Relaxed surfaces of Au2Li (R-3m)

Miller indices refer to the conventional cell with roughly a = 2.9 Å, c = 20.7 Å. A slab's termination, or an adsorbate's site, needn't be the most stable one. Unless it was free, the lattice is the bulk crystal's, which may come from another functional.

A (0001) slab (4 Au and 2 Li atoms), relaxed in r2SCAN:
6
Lattice="2.8515 0 0 -1.4258 2.4695 0 0 0 25.3505" pbc="T T F"
Au 0 0 7.171
Li 0 1.646 9.231
Au 1.426 0.823 11.346
Au 0 1.646 14.004
Li 1.426 0.823 16.12
Au 0 0 18.18
